Relaxed structures from a DFT study of CH3OH adsorbed on Ir(111) precovered with 11.6 F per nm²

They can include metastable forms and reference structures, such as a clean host or a free molecule. Learned potentials proposed many of the starting structures, and made any amorphous part.

A slab (CF12H4Ir96O), relaxed in rev-vdW-DF2 with the first 64 atoms held:
114
Lattice="10.9144 0 0 -5.4572 9.4522 0 0 0 27.5" pbc="T T F"
Ir 1.364 0.788 6
Ir 4.093 0.788 6
Ir 6.822 0.788 6
Ir 9.55 0.788 6
Ir 0 3.151 6
Ir 2.729 3.151 6
Ir 5.457 3.151 6
Ir 8.186 3.151 6
Ir -1.364 5.514 6
Ir 1.364 5.514 6
Ir 4.093 5.514 6
Ir 6.822 5.514 6
Ir -2.729 7.877 6
Ir 0 7.877 6
Ir 2.729 7.877 6
Ir 5.457 7.877 6
Ir 0 0 8.228
Ir 2.729 0 8.228
Ir 5.457 0 8.228
Ir 8.186 0 8.228
Ir -1.364 2.363 8.228
Ir 1.364 2.363 8.228
Ir 4.093 2.363 8.228
Ir 6.822 2.363 8.228
Ir -2.729 4.726 8.228
Ir 0 4.726 8.228
Ir 2.729 4.726 8.228
Ir 5.457 4.726 8.228
Ir -4.093 7.089 8.228
Ir -1.364 7.089 8.228
Ir 1.364 7.089 8.228
Ir 4.093 7.089 8.228
Ir 0 1.575 10.456
Ir 2.729 1.575 10.456
Ir 5.457 1.575 10.456
Ir 8.186 1.575 10.456
Ir -1.364 3.938 10.456
Ir 1.364 3.938 10.456
Ir 4.093 3.938 10.456
Ir 6.822 3.938 10.456
Ir -2.729 6.301 10.456
Ir 0 6.301 10.456
Ir 2.729 6.301 10.456
Ir 5.457 6.301 10.456
Ir -4.093 8.665 10.456
Ir -1.364 8.665 10.456
Ir 1.364 8.665 10.456
Ir 4.093 8.665 10.456
Ir 1.364 0.788 12.684
Ir 4.093 0.788 12.684
Ir 6.822 0.788 12.684
Ir 9.55 0.788 12.684
Ir 0 3.151 12.684
Ir 2.729 3.151 12.684
Ir 5.457 3.151 12.684
Ir 8.186 3.151 12.684
Ir -1.364 5.514 12.684
Ir 1.364 5.514 12.684
Ir 4.093 5.514 12.684
Ir 6.822 5.514 12.684
Ir -2.729 7.877 12.684
Ir 0 7.877 12.684
Ir 2.729 7.877 12.684
Ir 5.457 7.877 12.684
Ir 1.37 7.085 14.847
Ir 2.717 0.001 14.938
Ir 5.443 0.012 14.907
Ir 8.21 0.013 14.915
Ir 4.098 2.36 14.948
Ir 6.831 2.362 14.947
Ir 0.002 4.699 14.917
Ir 2.738 4.699 14.913
Ir 5.463 4.723 14.948
Ir -1.382 7.092 14.908
Ir 4.12 7.094 14.913
Ir 0.007 -0.001 14.957
Ir -1.358 2.36 14.955
Ir 1.367 2.357 14.957
Ir -2.722 4.722 14.95
Ir -4.086 7.086 14.953
Ir 0.047 6.324 17.033
Ir 2.686 6.324 17.031
Ir 1.369 8.613 17.031
Ir 5.478 1.546 17.087
Ir 8.185 1.548 17.099
Ir 0.012 1.571 17.108
Ir 2.747 1.565 17.097
Ir 6.829 3.936 17.096
Ir -1.339 3.953 17.1
Ir 1.375 3.972 17.106
Ir 4.081 3.952 17.093
Ir -2.689 6.305 17.096
Ir 5.437 6.301 17.092
Ir -1.301 8.636 17.12
Ir 4.062 8.639 17.102
Ir -4.085 8.654 17.099
F 2.805 1.495 19.049
F 5.49 1.541 19.01
F 8.173 1.521 19.002
F 0.019 1.569 19.003
F 6.833 3.936 18.989
F -1.322 3.975 19.002
F 1.383 4.044 19.019
F 4.075 3.966 18.995
F -2.658 6.301 19.006
F 5.418 6.298 18.993
F -4.101 8.649 19.001
F 3.992 8.591 19.015
O -1.425 8.721 19.191
H 3.666 0.18 19.424
H 0.559 8.772 19.897
H -0.317 7.171 19.964
C -0.394 8.258 20.098
H -0.737 8.483 21.117

A slab (CF12H4Ir96O), relaxed in rev-vdW-DF2 with the first 64 atoms held:
114
Lattice="10.9144 0 0 -5.4572 9.4522 0 0 0 27.5" pbc="T T F"
Ir 1.364 0.788 6
Ir 4.093 0.788 6
Ir 6.822 0.788 6
Ir 9.55 0.788 6
Ir 0 3.151 6
Ir 2.729 3.151 6
Ir 5.457 3.151 6
Ir 8.186 3.151 6
Ir -1.364 5.514 6
Ir 1.364 5.514 6
Ir 4.093 5.514 6
Ir 6.822 5.514 6
Ir -2.729 7.877 6
Ir 0 7.877 6
Ir 2.729 7.877 6
Ir 5.457 7.877 6
Ir 0 0 8.228
Ir 2.729 0 8.228
Ir 5.457 0 8.228
Ir 8.186 0 8.228
Ir -1.364 2.363 8.228
Ir 1.364 2.363 8.228
Ir 4.093 2.363 8.228
Ir 6.822 2.363 8.228
Ir -2.729 4.726 8.228
Ir 0 4.726 8.228
Ir 2.729 4.726 8.228
Ir 5.457 4.726 8.228
Ir -4.093 7.089 8.228
Ir -1.364 7.089 8.228
Ir 1.364 7.089 8.228
Ir 4.093 7.089 8.228
Ir 0 1.575 10.456
Ir 2.729 1.575 10.456
Ir 5.457 1.575 10.456
Ir 8.186 1.575 10.456
Ir -1.364 3.938 10.456
Ir 1.364 3.938 10.456
Ir 4.093 3.938 10.456
Ir 6.822 3.938 10.456
Ir -2.729 6.301 10.456
Ir 0 6.301 10.456
Ir 2.729 6.301 10.456
Ir 5.457 6.301 10.456
Ir -4.093 8.665 10.456
Ir -1.364 8.665 10.456
Ir 1.364 8.665 10.456
Ir 4.093 8.665 10.456
Ir 1.364 0.788 12.684
Ir 4.093 0.788 12.684
Ir 6.822 0.788 12.684
Ir 9.55 0.788 12.684
Ir 0 3.151 12.684
Ir 2.729 3.151 12.684
Ir 5.457 3.151 12.684
Ir 8.186 3.151 12.684
Ir -1.364 5.514 12.684
Ir 1.364 5.514 12.684
Ir 4.093 5.514 12.684
Ir 6.822 5.514 12.684
Ir -2.729 7.877 12.684
Ir 0 7.877 12.684
Ir 2.729 7.877 12.684
Ir 5.457 7.877 12.684
Ir 6.817 2.343 14.905
Ir 1.388 2.367 14.915
Ir 4.101 2.358 14.949
Ir 9.547 2.352 14.868
Ir -2.729 4.743 14.878
Ir 0.026 4.738 14.915
Ir 5.443 4.731 14.922
Ir -4.085 7.086 14.949
Ir -1.355 7.09 14.949
Ir -2.724 9.445 14.949
Ir 0.004 9.444 14.95
Ir 2.738 9.435 14.936
Ir 5.464 9.423 14.915
Ir 2.734 4.723 14.956
Ir 1.373 7.085 14.956
Ir 4.096 7.081 14.954
Ir -0.025 1.596 17.024
Ir -1.376 3.903 17.023
Ir 6.869 3.92 17.03
Ir 2.709 1.577 17.093
Ir 5.483 1.589 17.093
Ir 8.222 1.606 17.127
Ir 1.332 3.913 17.102
Ir 4.122 3.93 17.102
Ir -2.715 6.251 17.099
Ir 0 6.276 17.105
Ir 2.737 6.291 17.106
Ir 5.485 6.273 17.1
Ir -4.1 8.675 17.096
Ir -1.359 8.657 17.098
Ir 1.381 8.673 17.097
Ir 4.113 8.678 17.098
F 2.683 1.575 18.995
F 5.49 1.611 19.004
F 1.256 3.861 19.018
F 4.139 3.927 19.002
F -2.713 6.147 19.012
F 5.502 6.249 19.001
F -0.004 6.258 19.007
F 2.737 6.287 19
F -4.111 8.692 19
F -1.355 8.654 18.993
F 4.124 8.671 19.02
F 1.447 8.756 19.046
O 8.158 1.557 19.226
H 7.786 0.651 19.458
H -0.715 1.392 19.754
H -1.494 3.024 19.941
C 9.29 1.94 20.052
H 9.033 1.693 21.091

A slab (CF12H4Ir96O), relaxed in rev-vdW-DF2 with the first 64 atoms held:
114
Lattice="10.9144 0 0 -5.4572 9.4522 0 0 0 27.5" pbc="T T F"
Ir 1.364 0.788 6
Ir 4.093 0.788 6
Ir 6.822 0.788 6
Ir 9.55 0.788 6
Ir 0 3.151 6
Ir 2.729 3.151 6
Ir 5.457 3.151 6
Ir 8.186 3.151 6
Ir -1.364 5.514 6
Ir 1.364 5.514 6
Ir 4.093 5.514 6
Ir 6.822 5.514 6
Ir -2.729 7.877 6
Ir 0 7.877 6
Ir 2.729 7.877 6
Ir 5.457 7.877 6
Ir 0 0 8.228
Ir 2.729 0 8.228
Ir 5.457 0 8.228
Ir 8.186 0 8.228
Ir -1.364 2.363 8.228
Ir 1.364 2.363 8.228
Ir 4.093 2.363 8.228
Ir 6.822 2.363 8.228
Ir -2.729 4.726 8.228
Ir 0 4.726 8.228
Ir 2.729 4.726 8.228
Ir 5.457 4.726 8.228
Ir -4.093 7.089 8.228
Ir -1.364 7.089 8.228
Ir 1.364 7.089 8.228
Ir 4.093 7.089 8.228
Ir 0 1.575 10.456
Ir 2.729 1.575 10.456
Ir 5.457 1.575 10.456
Ir 8.186 1.575 10.456
Ir -1.364 3.938 10.456
Ir 1.364 3.938 10.456
Ir 4.093 3.938 10.456
Ir 6.822 3.938 10.456
Ir -2.729 6.301 10.456
Ir 0 6.301 10.456
Ir 2.729 6.301 10.456
Ir 5.457 6.301 10.456
Ir -4.093 8.665 10.456
Ir -1.364 8.665 10.456
Ir 1.364 8.665 10.456
Ir 4.093 8.665 10.456
Ir 1.364 0.788 12.684
Ir 4.093 0.788 12.684
Ir 6.822 0.788 12.684
Ir 9.55 0.788 12.684
Ir 0 3.151 12.684
Ir 2.729 3.151 12.684
Ir 5.457 3.151 12.684
Ir 8.186 3.151 12.684
Ir -1.364 5.514 12.684
Ir 1.364 5.514 12.684
Ir 4.093 5.514 12.684
Ir 6.822 5.514 12.684
Ir -2.729 7.877 12.684
Ir 0 7.877 12.684
Ir 2.729 7.877 12.684
Ir 5.457 7.877 12.684
Ir -1.355 2.376 14.87
Ir 1.393 2.373 14.912
Ir 4.098 2.359 14.949
Ir 6.806 2.354 14.876
Ir -2.712 4.741 14.909
Ir 0.017 4.736 14.932
Ir 5.446 4.735 14.922
Ir 0.004 9.445 14.949
Ir 2.732 9.424 14.913
Ir 5.465 9.427 14.913
Ir -2.721 9.45 14.949
Ir 2.738 4.727 14.955
Ir -4.083 7.083 14.952
Ir -1.355 7.089 14.953
Ir 1.372 7.083 14.956
Ir 4.099 7.084 14.957
Ir -0.026 1.58 17.018
Ir 8.212 1.599 17.021
Ir 6.86 3.906 17.027
Ir 2.713 1.579 17.097
Ir 5.506 1.591 17.099
Ir -1.381 3.884 17.131
Ir 1.351 3.912 17.099
Ir 4.124 3.928 17.103
Ir -2.726 6.268 17.102
Ir 0.005 6.291 17.096
Ir 2.743 6.294 17.107
Ir 5.479 6.278 17.104
Ir -4.103 8.678 17.093
Ir -1.357 8.667 17.097
Ir 1.389 8.682 17.102
Ir 4.099 8.702 17.101
F 2.696 1.578 19
F 5.605 1.65 19.014
F 4.142 3.925 19.006
F -2.741 6.234 19.011
F 0.013 6.29 19
F 2.745 6.291 19.001
F 5.49 6.263 19.005
F -4.112 8.698 18.996
F -1.352 8.671 18.991
F 1.407 8.707 19.003
F 4.109 8.804 19.017
F 1.251 3.865 19.072
O -1.256 3.911 19.221
H -0.262 3.922 19.427
H 9.135 1.963 19.865
H 7.844 3.236 19.942
C 8.91 3.02 20.089
H -1.717 3.259 21.121
